Relaxed structures from a DFT study of the midpoint of the slip by 1/2[1-11] on (110) in a random bcc W0.917Si0.083 alloy

They can include metastable forms and reference structures, such as a clean host or a free molecule. Learned potentials proposed many of the starting structures, and made any amorphous part.

The alloy (Si6W66), relaxed in r2SCAN with the slip held at 50% of its length:
72
Lattice="7.2733 -5.143 0 1.8183 10.286 0 0.4546 -1.2857 13.5196" pbc="T T T"
Si 2.703 3.842 0.998
W 5.454 -3.852 1.09
W 4.524 -1.263 1.056
W 7.271 -1.305 1.123
W 1.845 -1.221 1.075
W 0.948 1.305 1.058
W 3.627 1.305 1.099
W 6.368 1.255 1.097
W 5.417 3.826 1.124
W 8.204 3.852 1.106
W 4.526 6.408 1.188
W 1.859 6.46 1.206
W 4.035 3.839 3.411
W 1.378 3.909 3.413
W 6.858 -3.852 3.458
W 3.18 -1.334 3.496
W 5.887 -1.243 3.527
W 4.957 1.304 3.476
W 7.751 1.31 3.51
W 6.811 3.871 3.519
W 5.894 6.425 3.506
W 2.275 8.988 3.494
W 2.266 1.218 3.562
Si 3.189 6.445 3.603
W 5.008 -2.582 5.721
W 7.707 -2.564 5.726
W 1.35 -0.008 5.728
Si 4.072 0.031 5.712
W 6.808 -0.022 5.709
W 3.166 2.587 5.715
W 5.872 2.553 5.711
W 8.643 2.561 5.731
W 2.267 5.136 5.708
W 4.97 5.146 5.699
W 7.717 5.138 5.721
W 4.096 7.729 5.732
Si 5.918 -1.361 7.909
W 3.203 -1.283 7.942
W 2.294 1.274 7.91
W 4.096 3.856 7.945
W 6.815 3.851 7.938
W 5.927 6.441 7.941
W 6.826 -3.869 7.958
W 5.009 1.269 7.951
W 7.706 1.252 7.954
W 1.349 3.857 7.955
W 3.176 6.422 7.954
W 2.273 8.997 7.954
W 7.721 -2.557 10.142
W 4.121 -0.004 10.136
W 4.995 -2.556 10.195
W 1.385 -0.011 10.194
W 3.182 2.573 10.173
W 5.915 2.564 10.172
W 8.629 2.564 10.178
W 2.274 5.141 10.185
W 5.001 5.136 10.172
W 7.726 5.142 10.166
W 4.099 7.714 10.163
Si 6.859 0.048 10.272
W 6.821 -3.851 12.389
Si 3.202 -1.278 12.352
W 5.934 -1.276 12.393
W 2.275 1.304 12.38
W 4.998 1.266 12.375
W 7.744 1.291 12.436
W 1.385 3.863 12.408
W 4.092 3.867 12.425
W 6.802 3.862 12.412
W 3.199 6.437 12.402
W 5.902 6.423 12.4
W 2.268 9.011 12.389

The alloy (Si6W66), relaxed in r2SCAN with the slip held at 50% of its length:
72
Lattice="7.2733 -5.143 0 1.8183 10.286 0 -0.4546 1.2857 13.5188" pbc="T T T"
W 4.538 -1.27 1.062
W 7.28 -1.291 1.128
W 0.95 1.293 1.084
W 3.635 1.295 1.132
W 6.346 1.296 1.137
Si 2.731 3.842 1.107
W 5.445 3.86 1.129
W 8.204 3.85 1.119
W 1.813 6.435 1.107
W 4.526 6.431 1.087
W 7.277 6.431 1.094
W 3.638 9.01 1.091
Si 2.713 7.726 3.214
W 6.378 -2.591 3.294
W 2.715 -0.053 3.298
W 0.924 5.128 3.317
W 3.622 5.191 3.299
W 6.363 5.158 3.306
W 5.438 7.703 3.308
W 1.819 10.288 3.342
W 5.449 0.006 3.353
W 1.842 2.579 3.429
W 4.492 2.593 3.406
W 7.273 2.582 3.372
W 4.06 7.688 5.615
W 1.393 7.752 5.635
W 4.975 -2.556 5.706
W 4.111 -0.004 5.742
W 5.816 2.486 5.741
W 0.462 2.579 5.719
W 4.969 5.105 5.71
W 7.72 5.125 5.741
W 6.822 0.016 5.754
W 1.398 0.081 5.756
Si 3.144 2.59 5.793
W 2.259 5.13 5.753
W 3.191 -1.283 7.933
W 2.305 1.292 7.947
W 7.717 1.293 7.945
W 1.384 3.843 7.932
W 6.812 3.821 7.943
W 3.184 6.434 7.926
W 5.893 6.422 7.932
W 2.276 8.991 7.943
W 6.816 -3.856 7.952
W 5.911 -1.316 7.968
Si 5.01 1.225 7.993
W 4.094 3.841 7.952
W 6.807 0.02 10.13
W 5.003 -2.574 10.171
W 1.364 -0.005 10.161
W 4.081 0.013 10.2
W 0.479 2.559 10.203
W 3.221 2.568 10.154
W 2.267 5.144 10.18
W 5.006 5.137 10.175
W 7.717 5.131 10.172
W 1.367 7.711 10.174
W 4.091 7.702 10.172
Si 5.957 2.637 10.291
W 6.823 -3.848 12.397
W 3.193 -1.29 12.385
W 5.924 -1.277 12.389
Si 2.287 1.296 12.388
W 5.021 1.296 12.403
W 7.732 1.291 12.414
W 4.076 3.845 12.416
W 1.367 3.867 12.39
W 6.823 3.873 12.427
W 3.187 6.428 12.391
W 5.907 6.424 12.411
W 2.282 9.012 12.387

The alloy (Si6W66), relaxed in r2SCAN with the slip held at 50% of its length:
72
Lattice="7.2733 -5.143 0 1.8183 10.286 0 1.3637 0 13.5116" pbc="T T T"
W 4.53 -1.264 1.083
W 7.266 -1.285 1.14
W 0.933 1.302 1.09
W 3.644 1.298 1.126
W 6.367 1.283 1.119
Si 2.731 3.848 1.096
W 5.462 3.859 1.114
W 8.199 3.852 1.135
W 1.812 6.425 1.116
W 4.524 6.425 1.13
W 7.277 6.436 1.106
W 3.634 9.005 1.108
W 6.355 -2.555 3.323
W 2.71 0.007 3.321
W 8.204 0.004 3.322
W 4.543 2.562 3.345
W 3.636 5.121 3.33
W 6.361 5.137 3.325
W 9.078 5.159 3.34
Si 2.713 7.726 3.286
W 5.458 7.718 3.317
W 5.444 0.012 3.375
W 1.813 2.572 3.364
W 7.26 2.561 3.361
W 4.483 -1.288 5.513
Si 3.625 1.273 5.467
W 8.184 3.861 5.532
W 4.513 6.423 5.492
W 1.843 6.478 5.537
W 3.626 9.013 5.538
W 7.273 -1.247 5.637
W 0.886 1.285 5.56
W 2.736 3.835 5.555
W 5.43 3.827 5.607
W 7.26 6.412 5.555
W 6.362 1.262 5.656
W 4.071 0.021 7.843
W 5.009 -2.563 7.938
W 3.177 2.54 7.855
W 5.012 5.141 7.941
W 7.719 -2.538 7.972
W 1.335 -0.031 7.966
Si 6.793 -0.029 7.993
W 8.65 2.518 7.969
W 2.274 5.15 7.967
W 7.727 5.124 7.957
W 4.098 7.708 7.951
W 6.002 2.522 8.069
W 8.64 -1.273 10.137
W 6.83 -3.85 10.179
W 3.184 -1.289 10.155
W 5.893 -1.247 10.168
W 2.296 1.275 10.19
W 5.001 1.271 10.155
Si 7.757 1.312 10.243
W 4.097 3.844 10.176
W 9.547 3.85 10.198
W 6.83 3.87 10.203
W 3.187 6.42 10.179
W 5.919 6.427 10.185
W 5.007 -2.569 12.397
W 7.732 -2.552 12.395
W 1.369 0.008 12.403
Si 4.09 -0.001 12.408
W 6.84 0.014 12.384
W 3.177 2.573 12.383
W 5.896 2.561 12.41
W 8.642 2.572 12.406
W 2.299 5.142 12.421
W 5.007 5.148 12.395
W 7.727 5.148 12.424
W 4.108 7.731 12.396

The alloy (Si6W66), relaxed in r2SCAN with the slip held at 50% of its length:
72
Lattice="7.2733 -5.143 0 1.8183 10.286 0 -1.3637 0 13.5308" pbc="T T T"
W 5.453 -3.853 1.106
W 1.825 -1.277 1.097
W 4.531 -1.273 1.086
W 7.269 -1.284 1.127
W 0.927 1.302 1.089
W 3.639 1.295 1.113
W 6.365 1.286 1.11
Si 2.731 3.854 1.108
W 5.466 3.859 1.107
W 8.204 3.854 1.134
W 1.814 6.423 1.113
W 4.522 6.425 1.134
W 3.638 -2.568 3.334
W 6.357 -2.56 3.311
W -0.012 0.006 3.333
W 2.713 -0.011 3.316
W 4.526 2.581 3.308
W 7.262 2.566 3.343
W 0.934 5.147 3.314
W 3.639 5.136 3.341
W 6.362 5.14 3.332
Si 2.719 7.719 3.328
W 5.434 0.015 3.362
W 1.817 2.566 3.372
W 1.811 -1.273 5.549
W 4.532 -1.279 5.55
W 0.876 1.286 5.546
Si 3.622 1.302 5.496
W 8.194 3.849 5.536
W 4.521 6.434 5.53
W 5.442 -3.862 5.564
W 7.245 -1.275 5.579
W 6.357 1.278 5.556
W 5.432 3.825 5.582
W 2.733 3.852 5.562
W 1.819 6.427 5.567
W 2.725 0.001 7.732
Si 5.46 -0.041 7.678
W 1.866 2.553 7.737
W 3.649 -2.534 7.792
W 6.357 -2.55 7.817
W 0.011 0.004 7.811
W 7.305 2.582 7.755
W 0.913 5.134 7.774
W 3.625 5.135 7.807
W 6.337 5.134 7.754
W 2.727 7.711 7.794
W 4.527 2.434 7.858
W 5.916 -1.208 10.081
W 3.129 -1.278 10.242
W -0.43 1.303 10.245
W 2.265 1.263 10.164
W 4.113 3.78 10.155
W 6.825 3.848 10.188
W 1.351 3.856 10.178
W 3.185 6.416 10.214
W 5.915 6.435 10.171
W 0.509 6.47 10.201
W 2.269 9.01 10.197
Si 5.041 1.288 10.312
W 5.005 -2.554 12.408
Si 1.37 0.01 12.441
W 4.114 0.011 12.404
W 6.835 0.009 12.424
W 0.446 2.595 12.403
W 3.166 2.557 12.423
W 5.922 2.575 12.419
W 2.289 5.134 12.413
W 5.005 5.137 12.43
W 7.72 5.15 12.421
W 1.376 7.729 12.431
W 4.103 7.708 12.416

The alloy (Si6W66), relaxed in r2SCAN with the slip held at 50% of its length:
72
Lattice="7.2733 -5.143 0 1.8183 10.286 0 0.4546 -1.2857 13.5193" pbc="T T T"
W 5.461 -3.859 1.128
W 1.819 -1.287 1.115
W 4.526 -1.281 1.117
W 7.273 -1.284 1.142
W 0.944 1.299 1.117
W 3.653 1.293 1.08
W 6.363 1.296 1.102
Si 2.731 3.853 1.115
W 5.466 3.853 1.096
W 8.198 3.855 1.131
W 1.802 6.445 1.105
W 4.509 6.431 1.151
W 7.268 -5.143 3.344
W 6.363 -2.563 3.329
W 2.713 -0.006 3.334
W 8.206 0.008 3.31
W 4.521 2.581 3.298
W 7.258 2.563 3.348
W 3.633 5.141 3.339
W 6.361 5.136 3.343
W 3.642 -2.567 3.354
W 5.43 0.018 3.365
W 1.822 2.565 3.373
Si 2.72 7.718 3.354
Si 3.604 1.295 5.516
W 6.349 1.269 5.549
W 8.199 3.848 5.544
W 4.524 6.434 5.538
W 5.45 -3.864 5.572
W 1.829 -1.264 5.578
W 4.54 -1.286 5.573
W 7.246 -1.281 5.584
W 0.891 1.284 5.56
W 5.433 3.835 5.565
W 2.717 3.864 5.558
W 1.803 6.429 5.572
W 1.846 2.546 7.746
W 7.284 -5.154 7.816
W 3.652 -2.558 7.799
W 6.363 -2.573 7.809
Si 5.443 -0.068 7.805
W 2.736 -0.013 7.801
W 8.162 0.006 7.791
W 7.258 2.55 7.795
W 4.558 2.551 7.768
W 3.638 5.141 7.779
W 6.37 5.142 7.763
W 2.738 7.708 7.797
W 3.733 1.27 9.937
W 5.447 -3.865 10.041
W 7.278 -1.267 9.989
W 0.924 1.296 10.043
Si 6.409 1.355 9.995
W 2.693 3.845 9.996
W 5.449 3.883 9.986
W 8.174 3.851 10.013
W 1.789 6.43 10.008
W 4.538 6.372 9.99
W 4.537 -1.313 10.111
W 1.845 -1.247 10.091
W 5.033 1.341 12.32
W 7.704 1.256 12.325
W 5.881 -1.323 12.425
W 2.305 1.305 12.389
W 1.382 3.822 12.436
W 4.102 3.876 12.388
W 5.896 6.42 12.432
W 3.186 6.451 12.411
W 2.309 9.011 12.422
W 6.83 -3.851 12.456
Si 3.172 -1.291 12.503
W 6.822 3.902 12.455
